Relaxed structures: P-3m1 Mg3Sb2(0001) on P-6m2 GaSe(0001)

3 cells of Mg3Sb2(0001) on 4 of GaSe(0001), with [01-10] along [11-20]; the film is strained by −4.8% and −4.8% in the plane and +3.0% along its normal. The learned potential PET-MAD placed the film on the substrate, for up to three pairs of terminations. DFT then relaxed up to 6 Å on each side of the interface, with the rest of the substrate held and the rest of the film rigid, and the same atoms of each slab alone.

The interface (32 Ga, 36 Mg, 24 Sb and 32 Se atoms), relaxed in r2SCAN+rVV10:
124
Lattice="7.5196 0 0 -3.7598 6.5122 0 0 0 76.8" pbc="T T F"
Se -0.001 0.003 8.777
Se 3.759 0.003 8.777
Se -1.881 3.259 8.777
Se 1.879 3.259 8.777
Ga -0.002 2.173 9.939
Ga 3.758 2.173 9.939
Ga -1.882 5.429 9.939
Ga 1.878 5.429 9.939
Ga 0.001 2.171 12.379
Ga 3.761 2.171 12.379
Ga -1.879 5.427 12.379
Ga 1.881 5.427 12.379
Se 0 0 13.54
Se 3.76 0 13.54
Se -1.88 3.256 13.54
Se 1.88 3.256 13.54
Se 1.88 1.085 16.807
Se 5.64 1.085 16.807
Se 0 4.341 16.807
Se 3.76 4.341 16.807
Ga 0 0 17.965
Ga 3.76 0 17.965
Ga -1.88 3.256 17.965
Ga 1.88 3.256 17.965
Ga 0 0 20.397
Ga 3.76 0 20.397
Ga -1.88 3.256 20.397
Ga 1.88 3.256 20.397
Se 1.88 1.085 21.555
Se 5.64 1.085 21.555
Se 0 4.341 21.555
Se 3.76 4.341 21.555
Se 0 0 24.822
Se 3.76 0 24.822
Se -1.88 3.256 24.822
Se 1.88 3.256 24.822
Ga 0 2.171 25.98
Ga 3.76 2.171 25.98
Ga -1.88 5.427 25.98
Ga 1.88 5.427 25.98
Ga 0 2.171 28.411
Ga 3.76 2.171 28.411
Ga -1.88 5.427 28.411
Ga 1.88 5.427 28.411
Se 0 0 29.568
Se 3.76 0 29.568
Se -1.88 3.256 29.568
Se 1.88 3.256 29.568
Se 1.88 1.085 32.835
Se 5.64 1.085 32.835
Se 0 4.341 32.835
Se 3.76 4.341 32.835
Ga 0.001 0 33.984
Ga 1.872 3.249 33.986
Ga -1.88 3.267 33.983
Ga 0.01 6.508 33.987
Ga 0.001 0.016 36.417
Ga -1.88 3.314 36.417
Ga 1.838 3.251 36.422
Ga 0.067 6.481 36.423
Se 1.93 1.037 37.583
Se 5.684 1.164 37.599
Se -0.005 4.337 37.646
Se 3.68 4.364 37.598
Mg 2.478 0.33 40.36
Mg -1.244 2.406 40.423
Mg 2.584 4.602 40.383
Sb 4.995 0.227 41.414
Sb -2.444 4.623 41.445
Sb 1.262 2.481 41.468
Mg 0.003 0.264 43.101
Mg 3.771 2.433 43.108
Mg 0.009 4.622 43.125
Sb 2.505 0.269 44.831
Sb -1.254 2.433 44.823
Sb 2.511 4.608 44.827
Mg 5.014 0.267 45.919
Mg 1.254 2.437 45.919
Mg -2.506 4.608 45.919
Mg 2.506 0.265 47.783
Mg -1.253 2.435 47.783
Mg 2.506 4.606 47.783
Sb 5.013 0.266 48.88
Sb 1.254 2.437 48.88
Sb -2.506 4.608 48.88
Mg 0.002 0.266 50.56
Mg 3.761 2.436 50.56
Mg 0.002 4.607 50.56
Sb 2.507 0.266 52.236
Sb -1.253 2.437 52.236
Sb 2.507 4.608 52.236
Mg 5.014 0.267 53.335
Mg 1.254 2.437 53.335
Mg -2.506 4.608 53.335
Mg 2.506 0.265 55.199
Mg -1.253 2.435 55.199
Mg 2.506 4.606 55.199
Sb 5.013 0.266 56.296
Sb 1.254 2.437 56.296
Sb -2.506 4.608 56.296
Mg 0.002 0.266 57.977
Mg 3.761 2.436 57.977
Mg 0.002 4.607 57.977
Sb 2.507 0.266 59.652
Sb -1.253 2.437 59.652
Sb 2.507 4.608 59.652
Mg 5.014 0.267 60.751
Mg 1.254 2.437 60.751
Mg -2.506 4.608 60.751
Mg 2.506 0.265 62.615
Mg -1.253 2.435 62.615
Mg 2.506 4.606 62.615
Sb 5.014 0.266 63.71
Sb 1.255 2.436 63.71
Sb -2.505 4.607 63.71
Mg 0.009 0.267 65.362
Mg 3.768 2.438 65.362
Mg 0.009 4.608 65.362
Sb 2.509 0.267 67.092
Sb -1.251 2.438 67.092
Sb 2.509 4.608 67.092
Mg 5.015 0.268 68.041
Mg 1.256 2.439 68.041
Mg -2.504 4.61 68.041

The strained slab of P-3m1 Mg3Sb2(0001) alone (36 Mg and 24 Sb atoms), relaxed in r2SCAN+rVV10:
60
Lattice="7.5196 0 0 -3.7598 6.5122 0 0 0 40.96" pbc="T T F"
Mg 2.507 0.303 6.744
Mg -1.253 2.474 6.743
Mg 2.507 4.645 6.739
Sb 5.014 0.303 7.653
Sb 1.254 2.475 7.653
Sb -2.507 4.645 7.652
Mg 0.002 0.302 9.371
Mg 3.762 2.474 9.371
Mg 0.003 4.644 9.37
Sb 2.51 0.302 11.037
Sb -1.25 2.473 11.037
Sb 2.51 4.643 11.038
Mg 5.017 0.302 12.133
Mg 1.257 2.473 12.133
Mg -2.503 4.644 12.133
Mg 2.509 0.3 13.996
Mg -1.25 2.471 13.996
Mg 2.509 4.642 13.996
Sb 5.016 0.302 15.094
Sb 1.256 2.473 15.094
Sb -2.503 4.644 15.094
Mg 0.004 0.301 16.774
Mg 3.764 2.472 16.774
Mg 0.004 4.643 16.774
Sb 2.51 0.302 18.45
Sb -1.25 2.473 18.45
Sb 2.51 4.644 18.45
Mg 5.017 0.302 19.549
Mg 1.257 2.473 19.549
Mg -2.503 4.644 19.549
Mg 2.509 0.3 21.413
Mg -1.25 2.471 21.413
Mg 2.509 4.642 21.413
Sb 5.016 0.302 22.51
Sb 1.256 2.473 22.51
Sb -2.503 4.644 22.51
Mg 0.004 0.301 24.19
Mg 3.764 2.472 24.19
Mg 0.004 4.643 24.19
Sb 2.51 0.302 25.866
Sb -1.25 2.473 25.866
Sb 2.51 4.644 25.866
Mg 5.017 0.302 26.965
Mg 1.257 2.473 26.965
Mg -2.503 4.644 26.965
Mg 2.509 0.3 28.829
Mg -1.25 2.471 28.829
Mg 2.509 4.642 28.829
Sb 5.017 0.301 29.924
Sb 1.257 2.472 29.924
Sb -2.502 4.643 29.924
Mg 0.012 0.302 31.575
Mg 3.771 2.473 31.575
Mg 0.011 4.644 31.575
Sb 2.512 0.303 33.306
Sb -1.248 2.474 33.306
Sb 2.512 4.644 33.306
Mg 5.018 0.304 34.255
Mg 1.258 2.475 34.255
Mg -2.502 4.645 34.255

The interface (32 Ga, 36 Mg, 24 Sb and 32 Se atoms), relaxed in r2SCAN+rVV10:
124
Lattice="7.5196 0 0 -3.7598 6.5122 0 0 0 76.8" pbc="T T F"
Se 1.879 1.089 8.782
Se 5.638 1.089 8.782
Se -0.001 4.345 8.782
Se 3.759 4.345 8.782
Ga 3.757 0.003 9.944
Ga 7.517 0.003 9.944
Ga 1.877 3.259 9.944
Ga 5.637 3.259 9.944
Ga 0.001 0 12.384
Ga 3.761 0 12.384
Ga -1.879 3.256 12.384
Ga 1.881 3.256 12.384
Se 1.88 1.085 13.545
Se 5.64 1.085 13.545
Se 0 4.341 13.545
Se 3.76 4.341 13.545
Se 0 0 16.812
Se 3.76 0 16.812
Se -1.88 3.256 16.812
Se 1.88 3.256 16.812
Ga 0 2.171 17.969
Ga 3.76 2.171 17.969
Ga -1.88 5.427 17.969
Ga 1.88 5.427 17.969
Ga 0 2.171 20.401
Ga 3.76 2.171 20.401
Ga -1.88 5.427 20.401
Ga 1.88 5.427 20.401
Se 0 0 21.558
Se 3.76 0 21.558
Se -1.88 3.256 21.558
Se 1.88 3.256 21.558
Se 1.88 1.085 24.825
Se 5.64 1.085 24.825
Se 0 4.341 24.825
Se 3.76 4.341 24.825
Ga 0 0 25.983
Ga 3.76 0 25.983
Ga -1.88 3.256 25.983
Ga 1.88 3.256 25.983
Ga 0 0 28.415
Ga 3.76 0 28.415
Ga -1.88 3.256 28.415
Ga 1.88 3.256 28.415
Se 1.88 1.085 29.573
Se 5.64 1.085 29.573
Se 0 4.341 29.573
Se 3.76 4.341 29.573
Se 0 0 32.84
Se 3.76 0 32.84
Se -1.88 3.256 32.84
Se 1.88 3.256 32.84
Ga 0.002 2.17 33.99
Ga 3.77 2.165 33.992
Ga -1.879 5.438 33.99
Ga 1.872 5.419 33.989
Ga 3.816 2.119 36.427
Ga 0.012 2.162 36.422
Ga 1.839 5.394 36.425
Ga -1.875 5.476 36.425
Se 1.928 3.177 37.596
Se -1.835 3.316 37.592
Se 3.686 6.508 37.596
Se 0.001 6.494 37.651
Mg 2.399 2.133 40.376
Mg -1.35 4.194 40.36
Mg 2.489 6.429 40.393
Sb 4.907 2.044 41.436
Sb 1.151 4.29 41.437
Sb -2.528 6.412 41.426
Mg -0.085 2.059 43.09
Mg 3.677 4.23 43.097
Mg -0.085 6.404 43.117
Sb 2.414 2.051 44.819
Sb -1.344 4.215 44.819
Sb 2.421 6.39 44.817
Mg 4.924 2.049 45.911
Mg 1.165 4.219 45.911
Mg -2.595 6.39 45.911
Mg 2.417 2.046 47.775
Mg -1.343 4.217 47.775
Mg 2.417 6.388 47.775
Sb 4.924 2.048 48.872
Sb 1.164 4.219 48.872
Sb -2.596 6.39 48.872
Mg -0.088 2.048 50.552
Mg 3.672 4.218 50.552
Mg -0.088 6.389 50.552
Sb 2.418 2.048 52.228
Sb -1.342 4.219 52.228
Sb 2.418 6.39 52.228
Mg 4.924 2.049 53.327
Mg 1.165 4.219 53.327
Mg -2.595 6.39 53.327
Mg 2.417 2.046 55.191
Mg -1.343 4.217 55.191
Mg 2.417 6.388 55.191
Sb 4.924 2.048 56.288
Sb 1.164 4.219 56.288
Sb -2.596 6.39 56.288
Mg -0.088 2.048 57.968
Mg 3.672 4.218 57.968
Mg -0.088 6.389 57.968
Sb 2.418 2.048 59.644
Sb -1.342 4.219 59.644
Sb 2.418 6.39 59.644
Mg 4.924 2.049 60.743
Mg 1.165 4.219 60.743
Mg -2.595 6.39 60.743
Mg 2.417 2.046 62.607
Mg -1.343 4.217 62.607
Mg 2.417 6.388 62.607
Sb 4.925 2.047 63.702
Sb 1.165 4.218 63.702
Sb -2.595 6.389 63.702
Mg -0.081 2.049 65.353
Mg 3.679 4.219 65.353
Mg -0.081 6.39 65.353
Sb 2.42 2.049 67.084
Sb -1.34 4.22 67.084
Sb 2.42 6.39 67.084
Mg 4.926 2.05 68.033
Mg 1.166 4.221 68.033
Mg -2.594 6.392 68.033
